Relaxed structures from a DFT study of an O vacancy near the interface of amorphous HfO2 on amorphous InGa3Zn2O8

They can include metastable forms and reference structures, such as a clean host or a free molecule. Learned potentials proposed many of the starting structures, and made any amorphous part.

A periodic cell (Ga30Hf40In10O159Zn20, charge +1, net moment 1 μB), relaxed in HSE06:
259
Lattice="11 0 0 0 11 0 0 0 25.96" pbc="T T T"
O 6.253 8.417 0.014
Ga 0.882 4.844 0.125
O 0.636 1.347 0.404
Ga 1.782 9.379 0.552
O 4.284 0.013 0.665
O 4.537 5.777 0.764
O 10.245 5.876 0.939
O 0.433 8.13 0.869
O 3.417 8.474 0.903
Zn 4.767 1.903 0.991
In 9.762 2.382 1.038
O 7.729 9.974 1.29
O 1.829 5.494 1.623
Zn 7.314 0.85 1.66
O 7.252 5.74 1.709
Zn 7.026 8.06 1.782
In 9.798 9.807 1.811
O 1.042 10.383 1.964
O 6.295 2.633 2.127
Zn 5.72 4.58 2.104
Ga 4.473 9.794 2.08
Ga 1.381 1.312 2.161
O 3.134 2.056 2.194
Ga 0.544 6.753 2.229
O 0.476 3.024 2.417
In 3.485 6.778 2.429
O 8.929 7.813 2.398
O 9.338 0.877 2.48
Ga 8.913 5.873 2.523
Zn 2.648 3.877 2.679
O 5.22 8.102 2.857
O 5.754 0.079 2.976
O 1.723 7.827 3.133
O 4.243 4.932 3.372
O 10.581 5.737 3.478
O 3.332 10.162 3.481
Zn 3.998 1.007 3.725
Zn 7.405 2.64 3.73
Ga 1.506 9.641 3.725
Ga 0.216 4.071 3.941
O 10.265 9.648 3.962
O 1.159 0.776 4.09
O 8.228 6.07 4.32
In 10.076 0.791 4.513
O 1.931 4.312 4.539
Ga 6.688 10.652 4.473
In 8.987 8.036 4.565
Ga 5.392 7.877 4.723
O 7.043 8.899 4.707
O 7.985 0.973 4.937
O 3.484 6.931 4.874
O 10.174 3.005 5.012
O 6.549 3.597 5.089
Ga 3.499 5.086 5.161
O 3.659 1.966 5.295
Ga 7.228 5.196 5.545
O 1.59 9.288 5.57
O 5.902 6.437 5.705
O 5.836 0.245 5.982
In 1.889 1.232 6.045
Ga 2.752 8.035 6.14
Zn 5.026 2.913 6.214
O 4.56 8.691 6.353
O 9.725 7.912 6.478
O 10.789 0.323 6.552
Zn 0.025 9.313 6.721
Ga 7.414 1.083 6.793
Ga 10.404 3.408 6.804
O 4.058 4.555 6.839
Ga 4.728 10.37 7.134
O 1.014 2.644 7.302
O 7.948 5.175 7.263
O 10.538 5.155 7.272
Zn 5.661 7.209 7.419
O 3.008 10.984 7.389
O 6.303 2.324 7.577
O 9.062 2.319 7.566
Ga 9.113 6.61 7.631
O 2.033 7.434 7.71
O 8.302 10.744 7.766
Ga 9.896 0.645 8.196
O 7.405 7.639 8.218
Zn 0.914 5.895 8.286
O 5.79 10.405 8.605
In 7.67 3.612 8.688
O 0.403 9.806 8.668
Ga 4.187 4.679 8.788
O 4.538 6.666 8.892
Ga 7.444 9.402 8.852
Ga 2.195 10.338 8.919
Zn 1.756 2.668 9.011
O 3.752 2.88 9.134
Zn 5.455 1.556 9.197
O 10.197 6.889 9.216
Ga 2.846 7.396 9.448
O 5.996 4.644 9.553
O 2.368 5.465 9.592
O 3.459 9.181 9.58
O 1.931 0.789 9.962
O 9.889 0.991 10.021
Ga 10.717 8.687 10.02
O 7.164 2.064 10.097
O 8.94 9.319 10.117
In 6.308 6.637 10.207
O 8.857 4.162 10.438
O 6.418 8.826 10.472
O 1.34 7.83 10.598
Ga 9.548 5.865 10.687
Ga 4.865 9.887 10.682
O 4.8 0.705 10.763
O 1.121 3.154 10.756
Ga 8.299 0.944 11.011
Zn 0.467 0.445 11.129
In 3.29 2 11.202
O 8.139 6.859 11.164
Ga 1.841 4.81 11.408
Zn 7.259 3.483 11.582
O 3.535 4.02 11.68
O 10.969 5.322 11.693
Ga 7.945 8.813 11.672
O 0.084 9.594 11.842
O 5.081 6.665 11.882
In 10.292 3.145 12.044
O 7.681 10.691 12.196
O 4.532 9.373 12.39
O 8.377 2.102 12.497
Ga 4.723 5.046 12.537
Ga 1.138 8.029 12.491
O 10.996 1.287 12.815
O 2.107 6.313 12.815
O 2.817 0.947 12.92
O 6.226 4.113 12.985
Zn 5.7 8.054 13.192
O 1.278 3.713 13.336
O 10.598 7.403 13.407
O 7.604 8.248 13.359
Zn 10.395 10.41 13.464
Zn 3.452 10.219 13.621
O 9.71 4.198 13.815
Hf 0.255 5.517 13.874
O 2.113 8.61 14.049
Hf 7.421 0.795 14.088
Hf 1.571 1.934 14.104
O 4.298 5.23 14.38
Zn 8.928 7.466 14.52
O 5.74 2.018 14.718
Hf 3.187 6.92 14.706
O 8.934 10.676 14.719
O 4.929 7.926 14.97
Hf 5.741 4.008 15.053
O 0.542 10.787 15.054
O 8.482 2.125 15.333
O 6.133 10.607 15.266
O 1.668 5.676 15.363
O 3.04 2.43 15.497
O 3.303 10.57 15.522
O 7.333 5.042 15.608
O 10.087 5.936 15.619
O 0.414 2.184 15.761
Hf 9.143 4.077 15.812
Hf 9.951 0.839 16.098
Hf 4.61 0.968 16.108
Hf 1.58 9.448 16.15
O 7.969 7.882 16.15
Hf 6.177 8.845 16.42
O 2.717 7.671 16.595
O 0.007 8.098 16.71
O 5.417 3.949 17.044
Hf 1.838 2.976 17.149
O 10.968 4.106 17.06
Hf 0.688 6.19 17.075
O 10.114 10.372 17.491
O 5.953 1.196 17.607
O 5.5 7.173 17.555
O 8.457 4.264 17.73
Hf 9.144 8.481 17.735
Hf 6.859 5.602 17.809
O 9.54 1.826 17.874
O 3.505 1.86 17.882
O 4.949 9.698 17.909
O 7.495 9.678 17.893
O 2.161 10.074 17.893
O 2.186 4.815 18.008
Hf 3.699 8.065 18.425
O 1.062 1.764 18.561
O 8.255 6.832 18.682
Hf 5.281 2.821 18.795
Hf 10.072 3.638 18.901
O 10.772 5.749 18.917
O 1.675 7.497 18.987
Hf 10.083 0.411 19.238
Hf 6.412 10.92 19.195
Hf 2.681 0.483 19.304
O 6.114 4.729 19.443
O 10.148 8.417 19.541
O 3.852 6.429 19.66
O 6.917 2.078 19.792
Hf 1.794 5.608 19.912
O 4.633 0.922 19.982
O 3.277 9.401 20.084
O 8.369 10.791 20.097
O 0.784 10.772 20.17
O 0.749 3.885 20.326
O 8.889 4.517 20.292
O 9.889 2.065 20.442
O 4.197 3.433 20.428
Hf 9.474 6.5 20.44
Hf 0.978 8.758 20.494
O 6.144 9.735 20.907
O 2.378 1.576 21.127
Hf 4.746 5.317 21.168
Hf 7.583 3.276 21.252
O 0.421 6.783 21.272
O 8.061 7.677 21.321
Hf 0.579 2.267 21.508
O 2.673 5.591 21.743
Hf 8.097 9.623 21.777
Hf 4.383 9.043 21.852
O 10.268 9.455 21.919
Hf 4.22 1.99 21.975
O 6.636 4.914 21.993
O 5.288 7.175 22.014
O 2.293 8.435 22.134
O 6.227 2.147 22.5
O 9.137 5.736 22.517
O 4.253 10.954 22.524
O 8.696 2.796 22.889
O 4.243 3.954 22.893
Hf 7.228 6.69 22.943
O 0.503 3.44 23.122
Hf 1.647 6.771 23.055
O 0.43 0.925 23.229
O 7.136 8.736 23.449
O 8.664 10.742 23.462
Hf 10.655 10.145 23.71
Hf 9.688 4.321 23.803
O 3.181 1.701 24.012
O 0.365 8.216 23.975
O 4.25 8.917 24.014
Hf 7.101 2.217 24.38
O 3.097 6.341 24.421
O 0.306 5.792 24.497
O 5.783 5.963 24.478
Hf 3.94 10.856 24.551
O 6.082 0.323 24.698
Hf 1.295 2.146 24.659
Hf 4.15 4.479 24.754
O 8.416 6.727 24.762
O 8.047 3.957 24.988
O 1.927 10.335 24.975
Hf 7.5 9.943 25.101
Hf 4.619 7.455 25.349
O 5.434 3.019 25.419
Hf 10.186 7.366 25.357
O 10.682 3.5 25.512
O 2.342 3.803 25.456
O 9.601 9.427 25.476
O 8.235 1.297 25.841
Zn 7.24 5.498 25.78

A periodic cell (Ga30Hf40In10O159Zn20), relaxed in HSE06:
259
Lattice="11 0 0 0 11 0 0 0 25.96" pbc="T T T"
O 6.263 8.424 0.02
Ga 0.869 4.831 0.174
O 0.838 1.327 0.397
Ga 1.787 9.347 0.54
O 4.239 0.004 0.639
O 4.508 5.765 0.736
O 0.573 7.977 0.773
O 3.442 8.468 0.896
Zn 4.707 1.9 0.962
O 10.223 5.835 0.98
In 9.564 2.839 1.379
O 7.709 9.956 1.363
Zn 7.311 0.885 1.707
O 1.827 5.475 1.669
O 7.199 5.84 1.73
Zn 7.051 8.033 1.793
In 9.781 9.885 1.817
O 0.994 10.325 1.939
Zn 5.639 4.611 2.033
O 6.169 2.677 2.08
Ga 4.479 9.796 2.065
Ga 1.367 1.322 2.153
O 3.129 2.061 2.215
Ga 0.532 6.754 2.248
O 9.382 0.927 2.433
In 3.464 6.795 2.427
O 9.021 7.804 2.373
O 0.514 3.062 2.461
Ga 8.912 5.83 2.531
Zn 2.653 3.869 2.717
O 5.207 8.098 2.855
O 5.761 0.084 2.959
O 1.713 7.834 3.148
Zn 7.635 3.168 3.321
O 4.237 4.963 3.375
O 10.598 5.76 3.529
O 3.321 10.176 3.45
Zn 4.036 1.017 3.692
Ga 1.494 9.652 3.715
Ga 0.256 4.112 3.991
O 10.281 9.674 3.974
O 1.165 0.771 4.07
O 8.231 6.105 4.314
Ga 6.728 10.666 4.445
In 10.083 0.827 4.498
In 9.014 8.055 4.536
O 1.965 4.309 4.603
Ga 5.412 7.874 4.708
O 7.05 8.893 4.676
O 6.703 3.578 4.942
O 3.488 6.936 4.887
O 8.077 0.823 5.014
O 10.238 3.009 5.041
Ga 3.539 5.097 5.175
O 3.702 1.966 5.273
Ga 7.251 5.192 5.53
O 1.606 9.306 5.571
O 5.909 6.422 5.689
O 5.843 0.243 5.955
In 1.924 1.251 6.023
Zn 5.162 2.889 6.067
Ga 2.761 8.049 6.137
O 4.58 8.687 6.353
O 9.733 7.93 6.469
O 10.841 0.354 6.573
Zn 0.025 9.347 6.699
Ga 7.445 1.031 6.771
Ga 10.463 3.409 6.824
O 4.174 4.514 6.809
Ga 4.745 10.374 7.11
O 1.095 2.682 7.296
O 7.963 5.182 7.252
O 10.56 5.168 7.268
Zn 5.682 7.214 7.398
O 3.03 10.992 7.384
O 6.366 2.325 7.525
O 9.139 2.338 7.61
Ga 9.137 6.614 7.611
O 2.058 7.435 7.711
O 8.338 10.75 7.816
Ga 9.935 0.657 8.212
O 7.416 7.64 8.22
Zn 0.931 5.904 8.29
O 5.81 10.413 8.585
In 7.715 3.598 8.667
Ga 4.256 4.656 8.743
O 0.423 9.807 8.671
O 4.562 6.642 8.873
Ga 7.464 9.404 8.858
Ga 2.216 10.335 8.908
Zn 1.799 2.664 9.015
O 3.797 2.877 9.142
Zn 5.485 1.55 9.156
O 10.208 6.891 9.211
Ga 2.87 7.384 9.444
O 6.044 4.632 9.548
O 2.38 5.466 9.59
O 3.481 9.173 9.578
O 1.966 0.783 9.965
O 9.916 0.986 10.046
Ga 10.739 8.689 10.018
O 7.186 2.052 10.077
O 8.961 9.306 10.132
In 6.329 6.637 10.188
O 8.877 4.156 10.441
O 6.434 8.831 10.468
O 1.357 7.833 10.598
O 4.837 0.707 10.749
O 1.131 3.15 10.749
Ga 9.561 5.865 10.678
Ga 4.88 9.889 10.678
Ga 8.313 0.938 11.012
Zn 0.503 0.45 11.139
In 3.331 1.997 11.203
O 8.148 6.85 11.164
Ga 1.85 4.808 11.394
Zn 7.252 3.476 11.558
O 3.538 4.018 11.688
O 10.985 5.326 11.685
Ga 7.96 8.804 11.676
O 0.109 9.602 11.849
O 5.095 6.671 11.863
In 10.294 3.143 12.03
O 7.698 10.684 12.201
O 4.549 9.383 12.391
O 8.371 2.1 12.495
Ga 4.729 5.057 12.526
Ga 1.149 8.034 12.49
O 0.003 1.292 12.82
O 2.117 6.319 12.816
O 2.825 0.95 12.916
O 6.221 4.103 12.969
Zn 5.705 8.053 13.193
O 1.283 3.719 13.334
O 10.604 7.409 13.399
O 7.611 8.237 13.359
Zn 10.399 10.415 13.465
Zn 3.464 10.222 13.626
O 9.714 4.2 13.8
Hf 0.258 5.522 13.864
O 2.123 8.617 14.047
Hf 7.425 0.793 14.091
Hf 1.578 1.943 14.101
O 4.302 5.241 14.368
Zn 8.931 7.466 14.533
O 5.742 2.014 14.711
Hf 3.184 6.923 14.707
O 8.938 10.678 14.726
Hf 5.732 4.005 15.043
O 4.925 7.936 14.966
O 0.534 10.779 15.063
O 8.486 2.125 15.334
O 6.136 10.609 15.278
O 1.659 5.682 15.362
O 3.044 2.446 15.492
O 3.308 10.581 15.522
O 7.319 5.047 15.585
O 10.074 5.947 15.603
O 0.419 2.175 15.758
Hf 9.131 4.088 15.796
Hf 9.95 0.839 16.113
Hf 4.607 0.983 16.113
O 7.958 7.899 16.153
Hf 1.58 9.449 16.151
Hf 6.164 8.847 16.44
O 2.709 7.673 16.594
O 10.996 8.105 16.709
O 5.411 3.919 17.028
O 10.948 4.107 17.043
Hf 1.828 2.983 17.146
Hf 0.673 6.196 17.077
O 5.478 7.157 17.542
O 10.089 10.375 17.511
O 5.932 1.176 17.626
O 8.438 4.258 17.704
Hf 6.841 5.597 17.808
Hf 9.129 8.483 17.75
O 9.518 1.82 17.892
O 3.488 1.866 17.881
O 4.94 9.674 17.942
O 7.476 9.671 17.922
O 2.157 10.097 17.881
O 2.165 4.822 18.006
Hf 3.677 8.057 18.435
O 1.04 1.78 18.549
O 8.229 6.825 18.676
Hf 5.266 2.816 18.806
Hf 10.049 3.631 18.894
O 10.741 5.745 18.9
O 1.646 7.493 18.977
Hf 6.389 10.912 19.233
Hf 10.052 0.407 19.266
Hf 2.64 0.5 19.313
O 6.065 4.74 19.423
O 10.124 8.407 19.549
O 3.824 6.437 19.675
O 6.895 2.072 19.806
Hf 1.764 5.609 19.917
O 4.596 0.917 19.989
O 3.235 9.385 20.085
O 0.768 10.754 20.142
O 8.345 10.787 20.126
O 0.704 3.897 20.325
O 8.836 4.497 20.251
O 4.167 3.429 20.422
Hf 9.449 6.47 20.439
O 9.857 2.066 20.476
Hf 0.952 8.75 20.509
O 6.13 9.737 20.961
O 2.314 1.616 21.124
Hf 4.724 5.307 21.174
Hf 7.58 3.251 21.291
O 0.395 6.768 21.26
O 8.057 7.667 21.319
Hf 0.523 2.317 21.567
O 2.638 5.577 21.744
Hf 4.346 9.023 21.85
Hf 8.106 9.608 21.82
O 10.272 9.487 21.916
Hf 4.174 1.985 21.98
O 6.612 4.891 21.985
O 5.29 7.162 22.014
O 2.256 8.409 22.15
O 6.184 2.123 22.485
O 9.116 5.672 22.468
O 4.137 10.936 22.485
O 4.215 3.96 22.881
Hf 7.238 6.664 22.937
O 8.624 2.831 22.974
Hf 1.603 6.741 23.07
O 0.405 0.94 23.249
O 0.387 3.492 23.165
O 7.255 8.672 23.52
O 8.677 10.735 23.492
Hf 10.665 10.14 23.738
Hf 9.601 4.375 23.934
O 0.247 8.155 23.919
O 3.131 1.698 23.997
O 4.27 8.907 23.988
Hf 7.044 2.168 24.401
O 3.095 6.365 24.398
O 5.792 5.958 24.478
Hf 3.877 10.846 24.52
O 5.978 0.256 24.588
O 0.296 5.772 24.551
Hf 1.25 2.182 24.692
Hf 4.123 4.491 24.744
O 8.494 6.456 24.73
O 1.871 10.203 24.904
O 8.016 3.84 25.17
Hf 7.48 10.017 25.163
Hf 4.636 7.469 25.337
O 5.37 2.997 25.372
O 2.324 3.835 25.442
Hf 10.165 7.359 25.391
O 9.611 9.402 25.534
O 10.639 3.459 25.631
O 8.044 1.113 25.81
Zn 7.187 5.444 25.818

A periodic cell (Ga30Hf40In10O160Zn20), relaxed in r2SCAN:
260
Lattice="11 0 0 0 11 0 0 0 25.96" pbc="T T T"
O 6.237 8.424 0.014
Ga 0.843 4.86 0.174
O 0.607 1.343 0.391
Ga 1.778 9.387 0.549
O 4.223 0.001 0.646
O 4.485 5.754 0.728
O 0.47 8.111 0.84
O 10.253 5.863 0.933
O 3.406 8.469 0.905
Zn 4.733 1.895 0.969
In 9.74 2.441 1.105
O 7.705 9.973 1.302
Zn 7.273 0.871 1.688
O 1.805 5.528 1.658
O 7.155 5.882 1.697
Zn 7.051 7.992 1.778
In 9.774 9.834 1.839
Zn 5.662 4.603 2.027
O 1.02 10.389 1.951
O 6.196 2.65 2.091
Ga 4.452 9.781 2.076
Ga 1.389 1.301 2.15
O 3.138 2.032 2.175
Ga 0.5 6.802 2.261
O 8.995 7.799 2.346
O 0.57 3.043 2.381
O 9.274 0.896 2.523
O 8.917 3.779 2.53
Ga 8.885 5.674 2.51
In 3.441 6.762 2.47
Zn 2.595 3.843 2.688
O 5.759 0.064 2.901
O 5.19 8.08 2.853
O 1.704 7.878 3.153
O 4.216 4.879 3.353
Zn 7.502 3.004 3.524
O 10.581 5.832 3.549
O 3.325 10.195 3.484
Zn 4.066 1.025 3.715
Ga 1.48 9.684 3.751
Ga 0.114 4.088 3.871
O 10.296 9.66 3.99
O 1.134 0.774 4.082
O 8.175 6.069 4.286
Ga 6.724 10.619 4.38
O 1.854 4.277 4.546
In 9.046 7.975 4.507
In 10.031 0.818 4.571
Ga 5.421 7.839 4.7
O 7.056 8.859 4.682
O 3.45 6.836 4.861
O 8.004 0.757 5.117
O 10.214 2.994 5.051
O 6.62 3.574 5.056
O 3.664 2.109 5.197
Ga 3.455 4.974 5.154
Ga 7.242 5.19 5.554
O 1.596 9.287 5.6
O 5.896 6.411 5.717
O 5.633 0.223 5.762
In 1.912 1.349 5.99
Zn 5.128 2.875 6.134
Ga 2.705 7.955 6.093
O 4.525 8.621 6.331
O 9.702 7.973 6.478
O 10.886 0.41 6.608
Zn 0.003 9.383 6.713
Ga 10.515 3.49 6.8
O 4.115 4.499 6.83
Ga 7.173 0.708 6.867
Ga 4.641 10.326 7.014
O 10.598 5.266 7.189
O 1.184 2.828 7.264
O 7.984 5.179 7.263
O 3.006 0.061 7.369
Zn 5.662 7.224 7.401
O 6.371 2.245 7.519
Ga 9.166 6.614 7.601
O 2.052 7.411 7.715
O 9.309 2.474 7.758
O 8.447 10.713 7.823
Ga 9.942 0.758 8.223
O 7.414 7.615 8.24
Zn 0.954 5.871 8.3
O 5.989 10.508 8.256
In 7.725 3.561 8.64
Ga 4.225 4.649 8.75
O 0.435 9.787 8.672
Ga 7.515 9.387 8.845
O 4.562 6.638 8.878
Ga 2.212 10.343 8.88
Zn 1.767 2.662 9.01
Zn 5.449 1.562 9.139
O 3.789 2.853 9.149
O 10.222 6.89 9.229
Ga 2.881 7.391 9.431
O 6.037 4.597 9.533
O 3.542 9.193 9.485
O 2.388 5.454 9.602
O 1.947 0.777 9.959
Ga 10.752 8.681 10.02
O 9.908 0.987 10.092
O 7.159 2.031 10.079
In 6.35 6.622 10.144
O 8.968 9.296 10.16
O 6.408 8.888 10.412
O 8.858 4.159 10.47
O 1.407 7.865 10.602
O 4.812 0.64 10.677
Ga 9.552 5.871 10.691
O 1.142 3.136 10.753
Ga 4.824 9.836 10.752
Ga 8.285 0.915 11.018
Zn 0.501 0.437 11.148
In 3.329 1.984 11.187
O 8.133 6.858 11.185
Ga 1.857 4.796 11.411
Zn 7.224 3.473 11.532
O 3.558 4.015 11.681
O 10.99 5.328 11.682
Ga 7.937 8.802 11.683
O 5.111 6.688 11.833
O 0.115 9.6 11.864
In 10.265 3.129 11.995
O 7.645 10.67 12.21
O 4.486 9.319 12.437
O 8.337 2.088 12.504
Ga 4.743 5.072 12.506
Ga 1.16 8.04 12.498
O 10.998 1.295 12.827
O 2.125 6.33 12.823
O 2.847 0.943 12.921
O 6.241 4.126 12.962
Zn 5.704 8.01 13.215
O 1.31 3.733 13.318
O 10.596 7.407 13.393
O 7.597 8.24 13.379
Zn 10.389 10.405 13.467
Zn 3.446 10.22 13.672
O 9.723 4.182 13.8
Hf 0.252 5.517 13.861
Hf 7.415 0.805 14.083
Hf 1.582 1.956 14.087
O 2.104 8.621 14.078
O 4.306 5.256 14.353
Zn 8.934 7.46 14.536
O 5.732 2.026 14.694
Hf 3.174 6.923 14.718
O 8.931 10.678 14.721
Hf 5.735 4.019 15.03
O 4.917 7.941 14.979
O 0.538 10.792 15.051
O 8.471 2.136 15.332
O 6.119 10.614 15.265
O 1.659 5.664 15.364
O 3.047 2.458 15.488
O 7.326 5.064 15.575
O 10.068 5.954 15.599
O 3.295 10.586 15.553
O 0.415 2.199 15.743
Hf 9.128 4.089 15.797
Hf 9.951 0.855 16.095
Hf 4.605 0.998 16.11
O 7.948 7.888 16.152
Hf 1.552 9.459 16.166
Hf 6.163 8.868 16.429
O 2.692 7.672 16.608
O 10.984 8.108 16.701
O 5.402 3.949 17.016
O 10.95 4.122 17.048
Hf 1.829 2.999 17.142
Hf 0.676 6.205 17.075
O 10.127 10.387 17.488
O 5.949 1.216 17.605
O 5.472 7.191 17.552
O 8.433 4.278 17.711
Hf 9.13 8.499 17.739
Hf 6.841 5.633 17.794
O 9.518 1.838 17.871
O 3.494 1.88 17.881
O 4.94 9.719 17.927
O 7.492 9.709 17.894
O 2.144 10.091 17.905
O 2.175 4.834 18.009
Hf 3.676 8.09 18.437
O 1.045 1.788 18.548
O 8.228 6.853 18.679
Hf 5.271 2.85 18.794
Hf 10.046 3.654 18.895
O 10.74 5.773 18.901
O 1.645 7.524 18.99
Hf 10.06 0.422 19.245
Hf 6.398 10.945 19.211
Hf 2.667 0.509 19.313
O 6.069 4.776 19.411
O 10.123 8.449 19.542
O 3.826 6.46 19.666
O 6.91 2.106 19.79
Hf 1.769 5.631 19.919
O 4.622 0.943 19.983
O 3.251 9.43 20.094
O 8.349 10.816 20.113
O 0.763 10.799 20.176
O 0.72 3.907 20.317
O 8.851 4.535 20.269
O 9.853 2.088 20.447
O 4.176 3.451 20.422
Hf 9.447 6.512 20.445
Hf 0.955 8.783 20.512
O 6.125 9.754 20.918
O 2.354 1.61 21.125
Hf 4.729 5.332 21.171
Hf 7.597 3.267 21.279
O 0.391 6.797 21.267
O 8.041 7.697 21.318
Hf 0.548 2.292 21.523
O 2.646 5.601 21.741
Hf 8.083 9.643 21.802
Hf 4.359 9.056 21.862
O 10.25 9.48 21.928
Hf 4.199 2.02 21.991
O 6.625 4.915 21.974
O 5.274 7.189 22.008
O 2.267 8.448 22.144
O 6.214 2.151 22.5
O 9.118 5.735 22.491
O 4.226 10.976 22.516
O 8.697 2.804 22.919
O 4.227 3.981 22.891
Hf 7.213 6.693 22.948
O 0.474 3.479 23.119
Hf 1.612 6.772 23.07
O 0.406 0.946 23.225
O 7.137 8.736 23.468
O 8.643 10.773 23.481
Hf 10.645 10.161 23.737
Hf 9.657 4.365 23.843
O 3.148 1.725 24.008
O 0.322 8.217 23.965
O 4.238 8.931 24.011
Hf 7.088 2.219 24.401
O 3.076 6.365 24.404
O 0.284 5.8 24.499
O 5.766 5.981 24.463
Hf 3.9 10.872 24.549
O 6.056 0.328 24.706
Hf 1.252 2.176 24.669
O 8.419 6.686 24.746
Hf 4.119 4.492 24.773
O 1.885 10.321 24.944
O 7.999 3.979 25.002
Hf 7.477 9.956 25.134
O 5.401 3.016 25.389
Hf 10.169 7.376 25.386
Hf 4.599 7.469 25.358
O 10.651 3.504 25.519
O 2.308 3.829 25.466
O 9.585 9.439 25.488
Zn 7.197 5.521 25.796
O 8.206 1.33 25.888
